Relaxed structures from a DFT study of SiCH3 adsorbed on Si-terminated TiSi(210) (axes b < c < a)

They can include metastable forms and reference structures, such as a clean host or a free molecule. Learned potentials proposed many of the starting structures, and made any amorphous part.

A slab (CH3Si33Ti32), relaxed in rev-vdW-DF2 with the first 36 atoms held:
69
Lattice="10.9641 0 0 -4.5495 8.8918 0 0 0 25" pbc="T T F"
Si -0.157 1.901 6
Si 4.657 3.206 6
Si -2.432 6.347 6
Si 2.382 7.652 6
Ti 2.087 3.151 6.142
Ti 6.984 4.295 6.142
Ti -0.188 7.597 6.142
Ti 4.709 8.741 6.142
Ti 1.447 0.019 6.636
Ti 6.344 1.162 6.636
Ti -0.828 4.465 6.636
Ti 4.069 5.608 6.636
Si 3.774 1.107 6.778
Si 8.588 2.413 6.778
Si 1.499 5.553 6.778
Si 6.313 6.859 6.778
Si 8.401 0.67 8.426
Si 2.251 1.975 8.426
Si 6.126 5.116 8.426
Si -0.024 6.421 8.426
Ti -0.319 1.92 8.568
Ti 4.578 3.064 8.568
Ti -2.594 6.366 8.568
Ti 2.303 7.51 8.568
Ti 7.73 3.234 9.062
Ti 1.663 4.377 9.062
Ti 5.455 7.68 9.062
Ti -0.612 8.823 9.062
Si 6.182 1.181 9.204
Si -0.907 4.322 9.204
Si 3.907 5.627 9.204
Si -3.182 8.768 9.204
Si -0.155 0.744 10.852
Si 3.72 3.885 10.852
Si -2.43 5.19 10.852
Si 1.445 8.331 10.852
Ti 8.221 0.68 11.046
Ti 2.171 1.821 11.043
Ti 5.956 5.142 11.036
Ti -0.104 6.261 11.033
Ti 5.326 1.989 11.544
Ti -0.739 3.151 11.505
Ti 3.049 6.448 11.517
Ti -3.027 7.586 11.509
Si 7.626 3.132 11.625
Si 1.528 4.346 11.623
Si 5.345 7.583 11.626
Si -0.767 8.792 11.616
Ti 1.271 8.321 13.329
Ti -0.213 0.631 13.358
Ti 3.595 3.931 13.365
Ti -2.489 5.08 13.351
Si 1.322 2.725 13.517
Si 6.184 3.934 13.505
Si -0.991 7.153 13.51
Si 3.909 8.376 13.543
Ti 2.937 0.803 13.775
Ti 7.914 1.96 13.802
Ti 0.669 5.281 13.754
Ti 5.579 6.351 13.768
Si 5.213 1.839 14.226
Si -0.899 3.215 14.193
Si 2.964 6.286 14.194
Si -3.223 7.625 14.19
Si 6.898 0.582 15.483
H 1.025 8.035 17.067
C 1.935 8.645 17.132
H 2.779 7.994 17.411
H 6.362 0.521 17.91

A slab (CH3Si33Ti32), relaxed in rev-vdW-DF2 with the first 36 atoms held:
69
Lattice="10.9641 0 0 -4.5495 8.8918 0 0 0 25" pbc="T T F"
Si -0.157 1.901 6
Si 4.657 3.206 6
Si -2.432 6.347 6
Si 2.382 7.652 6
Ti 2.087 3.151 6.142
Ti 6.984 4.295 6.142
Ti -0.188 7.597 6.142
Ti 4.709 8.741 6.142
Ti 1.447 0.019 6.636
Ti 6.344 1.162 6.636
Ti -0.828 4.465 6.636
Ti 4.069 5.608 6.636
Si 3.774 1.107 6.778
Si 8.588 2.413 6.778
Si 1.499 5.553 6.778
Si 6.313 6.859 6.778
Si 8.401 0.67 8.426
Si 2.251 1.975 8.426
Si 6.126 5.116 8.426
Si -0.024 6.421 8.426
Ti -0.319 1.92 8.568
Ti 4.578 3.064 8.568
Ti -2.594 6.366 8.568
Ti 2.303 7.51 8.568
Ti 7.73 3.234 9.062
Ti 1.663 4.377 9.062
Ti 5.455 7.68 9.062
Ti -0.612 8.823 9.062
Si 6.182 1.181 9.204
Si -0.907 4.322 9.204
Si 3.907 5.627 9.204
Si -3.182 8.768 9.204
Si -0.155 0.744 10.852
Si 3.72 3.885 10.852
Si -2.43 5.19 10.852
Si 1.445 8.331 10.852
Ti 8.221 0.68 11.046
Ti 2.171 1.821 11.043
Ti 5.956 5.142 11.036
Ti -0.103 6.261 11.033
Ti 5.326 1.989 11.543
Ti -0.739 3.151 11.505
Ti 3.049 6.447 11.517
Ti -3.028 7.586 11.509
Si 7.626 3.132 11.625
Si 1.528 4.345 11.623
Si 5.344 7.583 11.626
Si -0.767 8.792 11.616
Ti 1.271 8.322 13.33
Ti -0.213 0.63 13.358
Ti 3.594 3.931 13.365
Ti -2.489 5.08 13.351
Si 1.322 2.725 13.518
Si 6.184 3.933 13.505
Si -0.99 7.153 13.51
Si 3.909 8.376 13.544
Ti 2.936 0.803 13.774
Ti 7.913 1.958 13.803
Ti 0.669 5.28 13.754
Ti 5.58 6.351 13.768
Si 5.212 1.839 14.225
Si -0.9 3.215 14.193
Si 2.964 6.286 14.195
Si -3.223 7.625 14.19
Si 6.899 0.59 15.489
H 1.021 8.019 17.047
C 1.916 8.648 17.13
H 2.766 8.017 17.432
H 6.309 0.525 17.901

A slab (CH3Si33Ti32), relaxed in rev-vdW-DF2 with the first 36 atoms held:
69
Lattice="10.9641 0 0 -4.5495 8.8918 0 0 0 25" pbc="T T F"
Si -0.157 1.901 6
Si 4.657 3.206 6
Si -2.432 6.347 6
Si 2.382 7.652 6
Ti 2.087 3.151 6.142
Ti 6.984 4.295 6.142
Ti -0.188 7.597 6.142
Ti 4.709 8.741 6.142
Ti 1.447 0.019 6.636
Ti 6.344 1.162 6.636
Ti -0.828 4.465 6.636
Ti 4.069 5.608 6.636
Si 3.774 1.107 6.778
Si 8.588 2.413 6.778
Si 1.499 5.553 6.778
Si 6.313 6.859 6.778
Si 8.401 0.67 8.426
Si 2.251 1.975 8.426
Si 6.126 5.116 8.426
Si -0.024 6.421 8.426
Ti -0.319 1.92 8.568
Ti 4.578 3.064 8.568
Ti -2.594 6.366 8.568
Ti 2.303 7.51 8.568
Ti 7.73 3.234 9.062
Ti 1.663 4.377 9.062
Ti 5.455 7.68 9.062
Ti -0.612 8.823 9.062
Si 6.182 1.181 9.204
Si -0.907 4.322 9.204
Si 3.907 5.627 9.204
Si -3.182 8.768 9.204
Si -0.155 0.744 10.852
Si 3.72 3.885 10.852
Si -2.43 5.19 10.852
Si 1.445 8.331 10.852
Ti 2.171 1.82 11.036
Ti 5.954 5.149 11.036
Ti -0.101 6.268 11.035
Ti 8.229 0.706 11.052
Ti 5.32 2.004 11.507
Ti -0.759 3.135 11.52
Ti 3.038 6.438 11.502
Ti -3.018 7.574 11.5
Si 7.612 3.14 11.64
Si 1.511 4.341 11.623
Si 5.34 7.589 11.628
Si -0.756 8.792 11.62
Ti -2.513 5.098 13.345
Ti -0.184 0.595 13.377
Ti 3.579 3.944 13.353
Ti 1.314 8.377 13.35
Si 1.324 2.734 13.501
Si 6.15 3.947 13.51
Si -0.95 7.165 13.507
Si 3.891 8.402 13.503
Ti 2.94 0.818 13.767
Ti 7.819 1.94 13.845
Ti 0.7 5.29 13.775
Ti 5.602 6.376 13.781
Si 5.19 1.86 14.162
Si -0.92 3.268 14.198
Si 2.978 6.324 14.197
Si -3.172 7.602 14.182
Si 9.718 1.163 15.504
H 7.184 1.957 15.827
C 8.082 1.55 16.4
H 7.696 0.641 16.886
H 8.28 2.32 17.16

A slab (CH3Si33Ti32), relaxed in rev-vdW-DF2 with the first 36 atoms held:
69
Lattice="10.9641 0 0 -4.5495 8.8918 0 0 0 25" pbc="T T F"
Si -0.157 1.901 6
Si 4.657 3.206 6
Si -2.432 6.347 6
Si 2.382 7.652 6
Ti 2.087 3.151 6.142
Ti 6.984 4.295 6.142
Ti -0.188 7.597 6.142
Ti 4.709 8.741 6.142
Ti 1.447 0.019 6.636
Ti 6.344 1.162 6.636
Ti -0.828 4.465 6.636
Ti 4.069 5.608 6.636
Si 3.774 1.107 6.778
Si 8.588 2.413 6.778
Si 1.499 5.553 6.778
Si 6.313 6.859 6.778
Si 8.401 0.67 8.426
Si 2.251 1.975 8.426
Si 6.126 5.116 8.426
Si -0.024 6.421 8.426
Ti -0.319 1.92 8.568
Ti 4.578 3.064 8.568
Ti -2.594 6.366 8.568
Ti 2.303 7.51 8.568
Ti 7.73 3.234 9.062
Ti 1.663 4.377 9.062
Ti 5.455 7.68 9.062
Ti -0.612 8.823 9.062
Si 6.182 1.181 9.204
Si -0.907 4.322 9.204
Si 3.907 5.627 9.204
Si -3.182 8.768 9.204
Si -0.155 0.744 10.852
Si 3.72 3.885 10.852
Si -2.43 5.19 10.852
Si 1.445 8.331 10.852
Ti 8.225 0.707 11.031
Ti 2.172 1.821 11.036
Ti -0.099 6.27 11.038
Ti 5.959 5.148 11.056
Ti 5.309 1.991 11.501
Ti -0.74 3.126 11.494
Ti 3.032 6.451 11.5
Ti -3.04 7.576 11.549
Si 7.613 3.142 11.624
Si 1.518 4.346 11.62
Si 5.332 7.592 11.624
Si -0.767 8.788 11.629
Ti -2.402 5.041 13.332
Ti -0.228 0.64 13.354
Ti 3.594 3.958 13.361
Ti 1.292 8.406 13.356
Si 1.332 2.72 13.513
Si 6.177 3.986 13.542
Si -0.95 7.178 13.528
Si 3.863 8.424 13.511
Ti 2.969 0.833 13.788
Ti 7.872 1.963 13.794
Ti 0.668 5.268 13.761
Ti 5.509 6.427 13.808
Si 5.245 1.891 14.194
Si -0.892 3.169 14.19
Si 2.92 6.334 14.176
Si -3.202 7.672 14.253
Si 7.201 5.513 15.368
C 7.357 5.102 17.207
H 6.842 4.144 17.381
H -2.554 4.995 17.497
H 6.875 5.873 17.822
